Relaxed point defects in GaSiTe (R-3m)

Each is one defect in a periodic cell, named by the atoms that it adds and removes. Nearby atoms may have rearranged, and its site needn't be the most stable one. Unless it was free, the lattice is the bulk crystal's, which may come from another functional.

One Ga vacancy (Ga15Si16Te16, charge +1), relaxed in r2SCAN+rVV10:
47
Lattice="1.9911 -10.3463 0 -9.9557 -3.4488 0 0 -4.5983 -11.6228" pbc="T T T"
Si 0.002 -7.076 -11.525
Si -5.934 -17.351 -11.285
Si -4.029 -13.865 -11.287
Si 0.015 -13.861 -11.266
Si -5.966 -10.373 -11.341
Si -3.967 -6.94 -11.295
Si -7.928 -13.873 -11.235
Si -2.026 -10.426 -11.216
Ga -0.007 -7.066 -9.085
Ga -4.011 -13.86 -8.858
Ga -0.009 -13.843 -8.868
Ga -5.983 -10.392 -8.918
Ga -7.933 -7 -8.877
Ga -3.975 -6.956 -8.877
Ga -7.98 -13.838 -8.844
Ga -2 -10.401 -8.82
Te 0.002 -4.768 -7.73
Te -5.997 -15.044 -7.586
Te -4.017 -11.554 -7.588
Te 0.005 -11.559 -7.555
Te -7.985 -11.518 -7.63
Te -5.948 -8.12 -7.567
Te -1.954 -8.079 -7.6
Te -3.992 -4.653 -7.595
Te -8.035 -6.82 -4.167
Te -3.909 -13.685 -4.077
Te -1.948 -3.321 -4.133
Te -8.045 -13.587 -4.023
Te -6.023 -10.269 -4.028
Te -1.954 -10.114 -4.014
Te -3.971 -6.808 -4.039
Te 0.011 -6.068 -2.957
Ga -7.976 -4.535 -2.899
Ga -0.028 -11.467 -2.816
Ga -3.969 -11.388 -2.794
Ga -6.07 -7.93 -2.822
Ga -3.866 -4.482 -2.81
Ga -7.983 -11.356 -2.619
Ga -2.03 -7.87 -2.623
Si -0.004 -4.891 -0.486
Si -7.965 -4.668 -0.465
Si -3.977 -11.549 -0.373
Si -5.988 -8.073 -0.389
Si -3.961 -4.632 -0.39
Si -1.985 -1.199 -0.414
Si -7.91 -11.569 -0.241
Si -2.02 -8.113 -0.24

One Ga vacancy (Ga15Si16Te16, charge -1), relaxed in r2SCAN+rVV10:
47
Lattice="1.9911 -10.3463 0 -9.9557 -3.4488 0 0 -4.5983 -11.6228" pbc="T T T"
Si 0.008 -7.087 -11.547
Si 0.004 -13.867 -11.258
Si -5.972 -10.387 -11.324
Si -2.036 -10.44 -11.254
Si -3.975 -6.946 -11.301
Si -5.919 -17.348 -11.238
Si -7.925 -13.878 -11.238
Si -4.041 -13.881 -11.217
Ga -0.003 -7.077 -9.109
Ga -0.021 -13.876 -8.872
Ga -5.974 -10.377 -8.921
Ga -2.008 -10.4 -8.866
Ga -7.912 -6.975 -8.85
Ga -3.999 -6.952 -8.899
Ga -4.047 -13.883 -8.822
Ga -7.969 -13.847 -8.85
Te 0.014 -4.781 -7.728
Te -0.009 -11.565 -7.579
Te -7.984 -11.517 -7.63
Te -4.005 -11.548 -7.583
Te -1.959 -8.08 -7.63
Te -3.998 -4.671 -7.563
Te -6.021 -15.038 -7.51
Te -5.934 -8.125 -7.533
Te -3.936 -13.631 -4.092
Te -7.985 -6.761 -4.083
Te -1.946 -3.351 -4.101
Te -8.04 -13.587 -4.024
Te -6.033 -10.248 -4.035
Te -1.957 -10.102 -4.04
Te -3.947 -6.81 -4.047
Te -0.001 -6.132 -2.971
Ga -7.933 -4.483 -2.879
Ga -0.028 -11.476 -2.84
Ga -3.96 -11.347 -2.794
Ga -6.039 -7.893 -2.815
Ga -3.9 -4.46 -2.842
Ga -7.965 -11.358 -2.609
Ga -2.016 -7.866 -2.611
Si -0.004 -4.912 -0.515
Si -7.957 -4.655 -0.472
Si -3.983 -11.541 -0.39
Si -5.976 -8.088 -0.404
Si -3.98 -4.635 -0.43
Si -1.991 -1.206 -0.439
Si -2.056 -8.143 -0.265
Si -7.902 -11.583 -0.246

One Ga vacancy (Ga15Si16Te16, charge -2, atomic moments summing to 0.5 μB), loosely relaxed in r2SCAN+rVV10:
47
Lattice="1.9911 -10.3463 0 -9.9557 -3.4488 0 0 -4.5983 -11.6228" pbc="T T T"
Si 0.011 -7.015 -11.405
Si -7.98 -13.824 -11.314
Si 0.004 -13.836 -11.26
Si -5.977 -10.367 -11.308
Si -1.978 -10.382 -11.328
Si -3.967 -6.926 -11.293
Si -5.938 -17.298 -11.218
Si -4.018 -13.842 -11.229
Ga 0.008 -6.934 -9
Ga -7.977 -13.809 -8.923
Ga 0 -13.843 -8.867
Ga -5.978 -10.365 -8.909
Ga -1.977 -10.35 -8.939
Ga -3.988 -6.931 -8.892
Ga -4.024 -13.849 -8.843
Ga -7.94 -6.929 -8.824
Te -7.976 -11.511 -7.611
Te -3.971 -11.512 -7.612
Te -0.003 -11.515 -7.608
Te -1.955 -8.061 -7.615
Te 0.011 -4.66 -7.58
Te -3.989 -4.644 -7.562
Te -6.012 -14.969 -7.532
Te -5.941 -8.097 -7.536
Te -3.976 -13.712 -4.064
Te -1.978 -10.241 -4.053
Te -8.018 -13.705 -4.038
Te -6.018 -10.299 -4.015
Te -3.961 -6.861 -4.031
Te -8.028 -6.844 -4.007
Te -1.936 -3.435 -4.048
Te -0.016 -6.4 -3.245
Ga -0.018 -11.542 -2.808
Ga -3.976 -11.424 -2.77
Ga -6.036 -7.938 -2.798
Ga -7.955 -4.569 -2.813
Ga -3.919 -4.511 -2.819
Ga -7.994 -11.458 -2.673
Ga -1.987 -7.991 -2.68
Si 0 -4.747 -0.631
Si -3.981 -11.521 -0.362
Si -5.978 -8.073 -0.391
Si -7.975 -4.617 -0.403
Si -3.983 -4.623 -0.414
Si -1.974 -1.178 -0.401
Si -7.919 -11.549 -0.292
Si -2.036 -8.104 -0.305

One Si vacancy (Ga16Si15Te16, charge -2), relaxed in r2SCAN+rVV10:
47
Lattice="1.9911 -10.3463 0 -9.9557 -3.4488 0 0 -4.5983 -11.6228" pbc="T T T"
Si 0.005 -7.022 -11.596
Si -5.982 -10.383 -11.368
Si -3.963 -6.937 -11.353
Si -5.906 -17.333 -11.286
Si -7.891 -13.874 -11.318
Si -4.013 -13.874 -11.271
Si 0.007 -13.831 -11.321
Si -2.067 -10.433 -11.334
Ga 0.003 -7.025 -9.175
Ga -5.974 -10.38 -8.964
Ga -2.02 -10.406 -8.957
Ga -3.985 -6.933 -8.952
Ga -7.942 -13.852 -8.937
Ga -4.035 -13.877 -8.876
Ga -0.007 -13.857 -8.937
Ga -7.919 -6.958 -8.896
Te -7.99 -11.521 -7.691
Te -0.004 -11.546 -7.651
Te -1.946 -8.081 -7.703
Te 0.012 -4.751 -7.746
Te -4.002 -11.548 -7.619
Te -5.927 -8.11 -7.591
Te -3.98 -4.653 -7.612
Te -6.002 -15.027 -7.545
Te -3.954 -13.655 -4.135
Te -8.033 -13.632 -4.074
Te -6.023 -10.27 -4.068
Te -1.968 -10.143 -4.099
Te -7.987 -6.781 -4.098
Te -3.949 -6.829 -4.084
Te -1.938 -3.378 -4.127
Te 0 -6.239 -3.141
Ga -0.032 -11.495 -2.877
Ga -7.938 -4.505 -2.892
Ga -3.91 -4.475 -2.882
Ga -3.96 -11.371 -2.832
Ga -6.03 -7.914 -2.848
Ga -7.989 -11.39 -2.679
Ga -1.985 -7.906 -2.682
Ga -0.002 -4.868 -0.573
Si -7.96 -4.626 -0.484
Si -4.002 -4.637 -0.471
Si -1.984 -1.164 -0.475
Si -3.969 -11.535 -0.427
Si -5.948 -8.093 -0.439
Si -7.877 -11.572 -0.309
Si -2.059 -8.128 -0.322

One Si vacancy (Ga16Si15Te16, charge -4), loosely relaxed in r2SCAN+rVV10:
47
Lattice="1.9911 -10.3463 0 -9.9557 -3.4488 0 0 -4.5983 -11.6228" pbc="T T T"
Si -8.011 -13.763 -11.376
Si -1.941 -10.316 -11.442
Si -0.001 -6.949 -11.431
Si -5.96 -17.238 -11.286
Si -3.97 -13.803 -11.28
Si 0.002 -13.767 -11.315
Si -5.991 -10.357 -11.319
Si -3.963 -6.906 -11.336
Ga -2.01 -10.391 -9.068
Ga 0.004 -6.887 -9.053
Ga -7.874 -13.871 -8.998
Ga -4.004 -13.851 -8.878
Ga 0.042 -13.81 -8.924
Ga -5.968 -10.399 -8.933
Ga -7.956 -6.887 -8.884
Ga -3.974 -6.931 -8.941
Te -7.989 -11.535 -7.696
Te 0.001 -11.486 -7.697
Te -1.956 -8.096 -7.714
Te -4.006 -11.559 -7.592
Te -5.951 -8.094 -7.618
Te -3.944 -4.636 -7.62
Te 0.031 -4.585 -7.578
Te -5.897 -15.014 -7.472
Te -2.022 -10.292 -4.061
Te -7.971 -13.779 -4.029
Te -4.021 -13.758 -4.045
Te -6.001 -10.304 -4.019
Te -8.049 -6.911 -3.95
Te -3.975 -6.865 -4.035
Te -0.021 -6.79 -3.99
Te -1.93 -3.46 -4.022
Ga -8.056 -11.455 -2.778
Ga -3.984 -11.461 -2.776
Ga -0.03 -11.544 -2.803
Ga -6.021 -7.955 -2.765
Ga -1.933 -7.99 -2.772
Ga -7.967 -4.639 -2.761
Ga -3.93 -4.514 -2.802
Ga 0.034 -4.584 -1
Si -7.936 -11.471 -0.38
Si -3.981 -11.488 -0.372
Si -5.969 -8.078 -0.369
Si -2.013 -8.03 -0.371
Si -7.989 -4.578 -0.361
Si -3.999 -4.626 -0.403
Si -1.974 -1.111 -0.403

One Si vacancy (Ga16Si15Te16, charge -1, atomic moments summing to 0.6 μB), loosely relaxed in r2SCAN+rVV10:
47
Lattice="1.9911 -10.3463 0 -9.9557 -3.4488 0 0 -4.5983 -11.6228" pbc="T T T"
Si -0.007 -7.017 -11.585
Si -5.984 -10.375 -11.372
Si -5.911 -17.338 -11.312
Si -7.899 -13.875 -11.308
Si -4.008 -13.866 -11.302
Si 0.01 -13.825 -11.323
Si -2.062 -10.424 -11.311
Si -3.964 -6.927 -11.347
Ga -0.006 -7.024 -9.163
Ga -5.976 -10.387 -8.96
Ga -4.018 -13.869 -8.893
Ga -7.948 -13.847 -8.927
Ga -0.002 -13.845 -8.934
Ga -2.017 -10.407 -8.932
Ga -7.922 -6.976 -8.919
Ga -3.981 -6.931 -8.942
Te 0.012 -4.745 -7.751
Te -7.992 -11.518 -7.691
Te -1.954 -8.082 -7.688
Te -5.99 -15.039 -7.582
Te -4.008 -11.555 -7.621
Te 0 -11.546 -7.64
Te -5.935 -8.112 -7.601
Te -3.978 -4.644 -7.621
Te -8.001 -6.813 -4.16
Te -3.925 -13.693 -4.128
Te -8.031 -13.626 -4.092
Te -6.017 -10.279 -4.083
Te -1.97 -10.143 -4.102
Te -3.965 -6.817 -4.086
Te -1.934 -3.359 -4.137
Te 0.029 -6.211 -3.135
Ga -0.036 -11.475 -2.87
Ga -7.967 -4.52 -2.898
Ga -3.966 -11.391 -2.835
Ga -6.035 -7.946 -2.838
Ga -3.882 -4.488 -2.843
Ga -7.98 -11.395 -2.68
Ga -1.995 -7.903 -2.692
Ga -0.005 -4.858 -0.555
Si -7.971 -4.638 -0.482
Si -1.987 -1.156 -0.468
Si -3.97 -11.535 -0.428
Si -5.961 -8.086 -0.421
Si -3.993 -4.631 -0.437
Si -7.88 -11.567 -0.306
Si -2.043 -8.107 -0.314

One Te vacancy (Ga16Si16Te15, charge +2), relaxed in r2SCAN+rVV10:
47
Lattice="1.9911 -10.3463 0 -9.9557 -3.4488 0 0 -4.5983 -11.6228" pbc="T T T"
Si 0.019 -13.808 -11.364
Si -5.985 -17.262 -11.346
Si -7.95 -13.782 -11.252
Si -5.956 -10.357 -11.256
Si -3.991 -6.911 -11.265
Si -0.001 -6.847 -11.332
Si -3.985 -13.803 -11.237
Si -1.996 -10.342 -11.232
Ga -0.324 -13.648 -9.019
Ga -0.015 -7.243 -8.989
Ga -7.66 -6.758 -9.002
Ga -7.958 -13.844 -8.861
Ga -5.983 -10.382 -8.863
Ga -3.974 -6.926 -8.866
Ga -3.991 -13.806 -8.827
Ga -2.029 -10.388 -8.827
Te -5.999 -15.024 -7.499
Te 0.031 -11.563 -7.525
Te -7.99 -11.504 -7.527
Te -4.003 -11.524 -7.502
Te -6.003 -8.085 -7.523
Te -1.976 -8.045 -7.499
Te -3.935 -4.649 -7.514
Te -7.961 -13.768 -4.051
Te -5.974 -10.317 -4.052
Te -1.974 -3.444 -4.051
Te -3.972 -13.772 -4.046
Te -1.996 -10.306 -4.049
Te -7.978 -6.894 -4.036
Te -3.993 -6.871 -4.037
Te -0.008 -6.855 -4.005
Ga -7.95 -11.471 -2.772
Ga -3.976 -11.471 -2.773
Ga 0.003 -11.484 -2.798
Ga -2 -8.02 -2.752
Ga -7.952 -4.586 -2.784
Ga -3.965 -4.575 -2.753
Ga -5.969 -8.03 -2.75
Ga 0.004 -4.563 -2.718
Si -7.958 -11.467 -0.374
Si -3.974 -11.487 -0.365
Si -5.963 -8.047 -0.35
Si -7.932 -4.613 -0.384
Si -3.979 -4.601 -0.353
Si -2.019 -1.161 -0.396
Si -2.012 -8.033 -0.346
Si -0.001 -4.594 -0.311

One Te vacancy (Ga16Si16Te15, charge -2), loosely relaxed in r2SCAN+rVV10:
47
Lattice="1.9911 -10.3463 0 -9.9557 -3.4488 0 0 -4.5983 -11.6228" pbc="T T T"
Si -3.997 -13.794 -11.254
Si -0.041 -13.796 -11.268
Si -5.991 -10.327 -11.257
Si -3.979 -6.879 -11.266
Si -5.962 -17.258 -11.247
Si -7.978 -13.789 -11.229
Si -1.994 -10.324 -11.229
Si -0.008 -6.745 -11.168
Ga 0.223 -14.272 -8.876
Ga -4.028 -13.945 -8.853
Ga -8.136 -7.443 -8.859
Ga -3.947 -6.977 -8.854
Ga 0.017 -5.845 -8.863
Ga -7.972 -13.828 -8.823
Ga -5.993 -10.436 -8.843
Ga -1.905 -10.375 -8.819
Te -6.05 -15.236 -7.666
Te 0.06 -11.745 -7.671
Te -1.79 -7.906 -7.693
Te -3.968 -11.584 -7.599
Te -8.021 -11.488 -7.623
Te -4.006 -4.676 -7.583
Te -5.897 -8.153 -7.548
Te -7.976 -13.754 -4.089
Te -3.966 -13.755 -4.092
Te -2.003 -10.284 -4.119
Te -7.997 -6.907 -4.072
Te -4.011 -6.868 -4.083
Te -1.98 -3.453 -4.074
Te -5.995 -10.326 -4.041
Te -0.012 -6.813 -3.955
Ga -3.962 -11.461 -2.765
Ga -0.024 -11.473 -2.811
Ga -7.952 -4.58 -2.811
Ga -3.98 -4.579 -2.758
Ga -7.969 -11.49 -2.708
Ga -5.98 -8.023 -2.75
Ga -2.029 -8.018 -2.744
Ga -0.004 -4.506 -2.636
Si -3.991 -11.487 -0.366
Si -2.013 -8.024 -0.351
Si -7.972 -4.574 -0.429
Si -3.989 -4.583 -0.351
Si -2.007 -1.122 -0.43
Si -7.979 -11.503 -0.326
Si -5.991 -8.034 -0.348
Si -0.006 -4.494 -0.227

One Te vacancy (Ga16Si16Te15, charge -1, atomic moments summing to 0.5 μB), relaxed in r2SCAN+rVV10:
47
Lattice="1.9911 -10.3463 0 -9.9557 -3.4488 0 0 -4.5983 -11.6228" pbc="T T T"
Si -5.974 -17.277 -11.271
Si -0.001 -13.824 -11.271
Si -5.983 -10.339 -11.281
Si -3.98 -6.893 -11.275
Si -7.971 -13.792 -11.243
Si -3.988 -13.81 -11.239
Si -1.987 -10.34 -11.227
Si 0 -6.79 -11.21
Ga 0.246 -14.195 -8.87
Ga -5.993 -10.394 -8.876
Ga -8.18 -7.302 -8.873
Ga -3.99 -6.95 -8.87
Ga 0.01 -6.029 -8.873
Ga -3.995 -13.92 -8.838
Ga -8.004 -13.783 -8.845
Ga -1.923 -10.363 -8.824
Te -8.071 -11.394 -7.655
Te -1.851 -7.898 -7.672
Te -6.067 -15.157 -7.643
Te 0.06 -11.709 -7.643
Te -3.989 -11.553 -7.598
Te -5.978 -8.111 -7.57
Te -3.955 -4.672 -7.562
Te -7.969 -13.759 -4.089
Te -3.957 -13.768 -4.086
Te -2.011 -10.3 -4.084
Te -7.984 -6.915 -4.061
Te -1.972 -3.457 -4.068
Te -5.987 -10.336 -4.046
Te -3.981 -6.889 -4.037
Te -0.011 -6.829 -3.954
Ga -3.978 -11.482 -2.754
Ga -0.014 -11.48 -2.813
Ga -7.948 -4.586 -2.819
Ga -3.97 -4.583 -2.752
Ga -7.961 -11.488 -2.727
Ga -5.97 -8.041 -2.744
Ga -1.997 -8.039 -2.707
Ga 0.003 -4.523 -2.649
Si -3.993 -11.502 -0.35
Si -7.968 -4.592 -0.437
Si -1.999 -1.148 -0.431
Si -7.967 -11.502 -0.341
Si -5.977 -8.048 -0.344
Si -1.996 -8.047 -0.312
Si -3.98 -4.596 -0.35
Si -0.003 -4.527 -0.247

One interstitial Ga atom (Ga17Si16Te16, charge -1), relaxed in r2SCAN+rVV10:
49
Lattice="1.9911 -10.3463 0 -9.9557 -3.4488 0 0 -4.5983 -11.6228" pbc="T T T"
Si -5.973 -17.254 -11.269
Si -7.939 -13.801 -11.296
Si -3.985 -13.8 -11.281
Si 0.023 -13.809 -11.261
Si -5.981 -10.35 -11.313
Si -1.989 -10.35 -11.281
Si -3.984 -6.896 -11.32
Si 0.006 -6.903 -11.246
Ga -7.862 -13.82 -8.906
Ga -3.977 -13.847 -8.885
Ga 0.054 -13.846 -8.872
Ga -6.005 -10.355 -8.941
Ga -1.959 -10.38 -8.894
Ga -3.971 -6.982 -8.925
Ga -7.951 -6.933 -8.873
Ga 0.014 -6.94 -8.859
Te -7.925 -11.543 -7.588
Te -3.989 -11.52 -7.632
Te 0.062 -11.53 -7.592
Te -5.946 -8.096 -7.598
Te -1.988 -8.091 -7.577
Te -3.943 -4.655 -7.592
Te 0.046 -4.643 -7.552
Te -5.929 -14.996 -7.532
Ga -1.991 -12.647 -5.813
Te -8.006 -13.752 -4.099
Te -6.012 -10.308 -4.078
Te -3.985 -6.856 -4.056
Te -4.044 -13.766 -4.038
Te -2.025 -10.292 -4.036
Te -7.999 -6.858 -4.044
Te -0.025 -6.85 -4.028
Te -1.98 -3.426 -3.999
Ga -7.973 -11.466 -2.758
Ga -4.028 -11.452 -2.757
Ga -5.983 -8.013 -2.772
Ga -0.001 -11.449 -2.741
Ga -2.003 -7.963 -2.707
Ga -8.064 -4.584 -2.726
Ga -4.011 -4.564 -2.738
Ga 0.034 -4.589 -2.688
Si -7.961 -11.492 -0.363
Si -4.001 -11.487 -0.369
Si -5.976 -8.047 -0.384
Si -3.982 -4.601 -0.351
Si -1.987 -8.055 -0.312
Si -7.987 -4.598 -0.335
Si 0.01 -4.6 -0.317
Si -1.985 -1.149 -0.346

One interstitial Ga atom (Ga17Si16Te16, charge -3), relaxed in r2SCAN+rVV10:
49
Lattice="1.9911 -10.3463 0 -9.9557 -3.4488 0 0 -4.5983 -11.6228" pbc="T T T"
Si -5.98 -17.281 -11.268
Si -7.951 -13.774 -11.291
Si -5.957 -10.306 -11.308
Si 0.017 -6.876 -11.261
Si 0.017 -13.769 -11.226
Si -1.924 -10.252 -11.249
Si -3.954 -6.838 -11.232
Ga -3.995 -15.192 -9.473
Ga -2.742 -13.108 -9.447
Ga -7.89 -13.834 -8.894
Ga -5.897 -10.379 -8.91
Ga -7.955 -6.912 -8.855
Ga -0.012 -6.863 -8.861
Ga -0.239 -13.789 -8.802
Ga -1.952 -10.285 -8.842
Ga -4.077 -6.668 -8.8
Te -5.939 -14.935 -7.561
Te -7.922 -11.501 -7.646
Te -3.94 -11.506 -7.582
Te 0.056 -11.453 -7.567
Te -5.95 -8.096 -7.576
Te -1.972 -8.002 -7.587
Te 0.001 -4.585 -7.601
Te -3.722 -4.749 -6.994
Te -7.985 -6.811 -4.168
Te -5.938 -10.301 -4.062
Te 0.033 -6.808 -4.08
Te -3.986 -13.774 -4.046
Te -7.949 -13.726 -4.041
Te -1.972 -10.293 -4.002
Te -3.93 -6.858 -4.009
Te -1.964 -3.377 -4.028
Ga -6.005 -7.975 -2.812
Ga -7.952 -4.575 -2.751
Ga 0.06 -4.524 -2.762
Ga -3.961 -11.46 -2.687
Ga -7.948 -11.418 -2.747
Ga 0.028 -11.431 -2.714
Ga -1.94 -7.989 -2.664
Ga -3.958 -4.534 -2.733
Si -6.036 -7.972 -0.452
Si -7.957 -11.496 -0.351
Si -7.995 -4.589 -0.361
Si 0.023 -4.529 -0.362
Si -4.022 -11.494 -0.284
Si -1.967 -7.942 -0.253
Si -3.94 -4.53 -0.335
Si -1.976 -1.1 -0.337
Si -4.024 -9.113 -0.001

One interstitial Ga atom (Ga17Si16Te16, charge -2, atomic moments summing to 0.3 μB), loosely relaxed in r2SCAN+rVV10:
49
Lattice="1.9911 -10.3463 0 -9.9557 -3.4488 0 0 -4.5983 -11.6228" pbc="T T T"
Si -3.976 -13.751 -11.42
Si -7.934 -13.777 -11.294
Si 0.016 -13.768 -11.273
Si -5.941 -10.315 -11.29
Si -3.956 -6.851 -11.266
Si 0.026 -6.872 -11.292
Si -5.955 -17.235 -11.242
Si -1.954 -10.295 -11.238
Ga -4.044 -15.299 -9.34
Ga -2.67 -12.991 -9.331
Ga -7.879 -13.823 -8.893
Ga -0.117 -13.743 -8.851
Ga -5.909 -10.385 -8.886
Ga 0.001 -6.87 -8.896
Ga -1.976 -10.279 -8.811
Ga -7.974 -6.898 -8.811
Ga -4.063 -6.798 -8.841
Te -7.94 -11.498 -7.634
Te 0.063 -11.435 -7.554
Te -1.965 -7.967 -7.577
Te -0.03 -4.607 -7.589
Te -5.999 -14.934 -7.463
Te -3.969 -11.45 -7.485
Te -5.97 -8.11 -7.537
Te -3.926 -4.631 -7.252
Te -3.97 -13.758 -4.068
Te -5.951 -10.295 -4.095
Te -1.964 -10.292 -4.056
Te -7.976 -6.827 -4.089
Te -3.951 -6.835 -4.079
Te 0.035 -6.835 -4.079
Te -7.945 -13.732 -4.045
Te -1.963 -3.385 -4.034
Ga -3.966 -11.448 -2.757
Ga -5.966 -7.989 -2.804
Ga -3.956 -4.542 -2.751
Ga -7.932 -11.425 -2.75
Ga 0.025 -11.427 -2.741
Ga -1.965 -7.978 -2.749
Ga 0.038 -4.558 -2.742
Ga -7.936 -4.547 -2.743
Si -7.944 -11.479 -0.354
Si -3.993 -11.486 -0.352
Si -5.983 -7.994 -0.414
Si -1.977 -1.109 -0.356
Si -1.968 -7.972 -0.339
Si -7.958 -4.565 -0.343
Si -3.951 -4.552 -0.349
Si 0.016 -4.558 -0.342

One interstitial Si atom (Ga16Si17Te16, charge +4), relaxed in r2SCAN+rVV10:
49
Lattice="1.9911 -10.3463 0 -9.9557 -3.4488 0 0 -4.5983 -11.6228" pbc="T T T"
Si -3.966 -13.782 -11.513
Si -5.984 -17.231 -11.284
Si -7.947 -13.806 -11.292
Si -0.01 -13.809 -11.293
Si -5.96 -10.373 -11.275
Si -1.976 -10.376 -11.273
Si -3.974 -6.881 -11.275
Si -0.023 -6.912 -11.222
Ga -3.953 -13.825 -9.19
Ga -8.044 -13.706 -8.875
Ga 0.094 -13.718 -8.888
Ga -6.119 -10.383 -8.851
Ga -1.851 -10.322 -8.851
Ga -7.977 -7.093 -8.869
Ga -4.043 -7.067 -8.869
Ga -0.073 -6.91 -8.82
Te -5.909 -14.947 -7.75
Te -3.976 -11.597 -7.7
Te -4.03 -4.598 -7.665
Te -8.03 -11.501 -7.494
Te 0.052 -11.508 -7.496
Te -5.995 -8.129 -7.495
Te -2.033 -8.083 -7.498
Te -0.032 -4.614 -7.504
Si -4.015 -13.828 -6.241
Te -5.979 -10.321 -4.086
Te -1.969 -10.345 -4.105
Te -7.992 -6.855 -4.073
Te -3.959 -6.884 -4.084
Te 0.052 -6.86 -4.101
Te -7.957 -13.765 -4.047
Te -1.976 -3.435 -4.045
Te -3.961 -13.819 -3.61
Ga -7.953 -11.466 -2.759
Ga -0.003 -11.481 -2.76
Ga -5.983 -7.993 -2.823
Ga -1.914 -8.03 -2.847
Ga 0.02 -4.607 -2.757
Ga -3.972 -11.299 -2.744
Ga -8.137 -4.673 -2.657
Ga -3.778 -4.704 -2.666
Si -3.979 -11.52 -0.362
Si -5.996 -8.041 -0.424
Si -1.946 -8.04 -0.445
Si -1.982 -1.152 -0.352
Si -7.976 -11.499 -0.342
Si -7.979 -4.611 -0.252
Si -3.971 -4.604 -0.258
Si 0.006 -4.6 -0.33

One interstitial Si atom (Ga16Si17Te16, charge -2), loosely relaxed in r2SCAN+rVV10:
49
Lattice="1.9911 -10.3463 0 -9.9557 -3.4488 0 0 -4.5983 -11.6228" pbc="T T T"
Si -3.975 -6.962 -11.458
Si -7.964 -13.784 -11.364
Si -4.035 -13.702 -11.404
Si -5.968 -10.352 -11.364
Si -5.962 -17.206 -11.302
Si 0.109 -13.776 -11.315
Si -1.967 -10.331 -11.297
Si -0.013 -6.887 -11.255
Ga -3.899 -13.751 -9.053
Ga -3.923 -6.855 -9.098
Ga -7.918 -13.856 -8.969
Ga -5.925 -10.334 -8.963
Ga 0.097 -13.797 -8.941
Ga -1.966 -10.306 -8.895
Ga -7.93 -6.864 -8.894
Ga -0.012 -6.883 -8.865
Si -1.904 -14.925 -8.561
Te -5.887 -14.882 -7.668
Te -7.92 -11.518 -7.701
Te -5.876 -8.024 -7.713
Te -3.94 -11.508 -7.645
Te 0.033 -11.5 -7.643
Te -2.019 -8.003 -7.61
Te 0.064 -4.584 -7.57
Te -4.657 -4.814 -6.267
Te -5.98 -10.296 -4.207
Te -7.991 -6.791 -4.177
Te -7.987 -13.774 -4.128
Te -0.012 -6.845 -4.066
Te -2.021 -3.432 -4.138
Te -1.984 -10.322 -4.049
Te -3.911 -7.002 -4.025
Te -4.093 -13.677 -3.809
Ga -7.924 -11.452 -2.871
Ga -6.045 -8.019 -2.88
Ga 0.016 -11.498 -2.794
Ga -3.978 -4.648 -2.838
Ga 0.001 -4.51 -2.817
Ga -4.033 -11.321 -2.713
Ga -1.94 -8.058 -2.669
Ga -8.072 -4.579 -2.71
Si -7.925 -11.465 -0.49
Si -6.024 -8.014 -0.521
Si -3.965 -4.651 -0.481
Si -3.972 -11.432 -0.361
Si 0.006 -4.567 -0.415
Si -1.979 -1.136 -0.408
Si -1.933 -8.046 -0.309
Si -7.993 -4.581 -0.339

One interstitial Si atom (Ga16Si17Te16, charge -4), loosely relaxed in r2SCAN+rVV10:
49
Lattice="1.9911 -10.3463 0 -9.9557 -3.4488 0 0 -4.5983 -11.6228" pbc="T T T"
Si -5.913 -12.659 -11.441
Si -5.852 -17.171 -11.274
Si 0.165 -13.807 -11.261
Si -1.962 -10.431 -11.262
Si 0.065 -6.915 -11.296
Si -7.963 -13.836 -11.212
Si -5.922 -10.299 -11.212
Si -3.907 -6.927 -11.234
Si -2.744 -14.432 -10.047
Ga -4.783 -13.385 -9.316
Ga -0.301 -13.885 -8.878
Ga -2.057 -10.388 -8.866
Ga -8.004 -6.857 -8.867
Ga -0.037 -6.907 -8.897
Ga -8.051 -13.92 -8.814
Ga -5.972 -10.268 -8.811
Ga -4.036 -6.741 -8.818
Te -7.993 -11.53 -7.626
Te -2.007 -8.074 -7.603
Te -0.052 -4.607 -7.627
Te -6.043 -14.964 -7.476
Te -0.122 -11.578 -7.521
Te -4.024 -11.467 -7.512
Te -6.018 -7.978 -7.526
Te -3.968 -4.722 -7.147
Te -7.942 -6.848 -4.159
Te -3.913 -13.852 -4.093
Te -5.85 -10.348 -4.089
Te -3.817 -6.888 -4.132
Te 0.124 -6.865 -4.115
Te -7.897 -13.757 -4.011
Te -1.906 -10.345 -4.031
Te -1.918 -3.423 -4.013
Ga -7.84 -11.4 -2.797
Ga -3.917 -4.66 -2.783
Ga -7.874 -4.625 -2.766
Ga 0.12 -4.597 -2.788
Ga -3.899 -11.542 -2.697
Ga 0.071 -11.47 -2.726
Ga -1.919 -8.023 -2.617
Ga -5.898 -7.994 -2.548
Si -4.032 -9.075 -0.897
Si -7.837 -11.482 -0.406
Si -3.912 -4.653 -0.376
Si -7.893 -4.554 -0.351
Si 0.032 -4.645 -0.37
Si -3.821 -11.393 -0.251
Si -1.925 -1.152 -0.339
Si -1.931 -8.185 -0.131
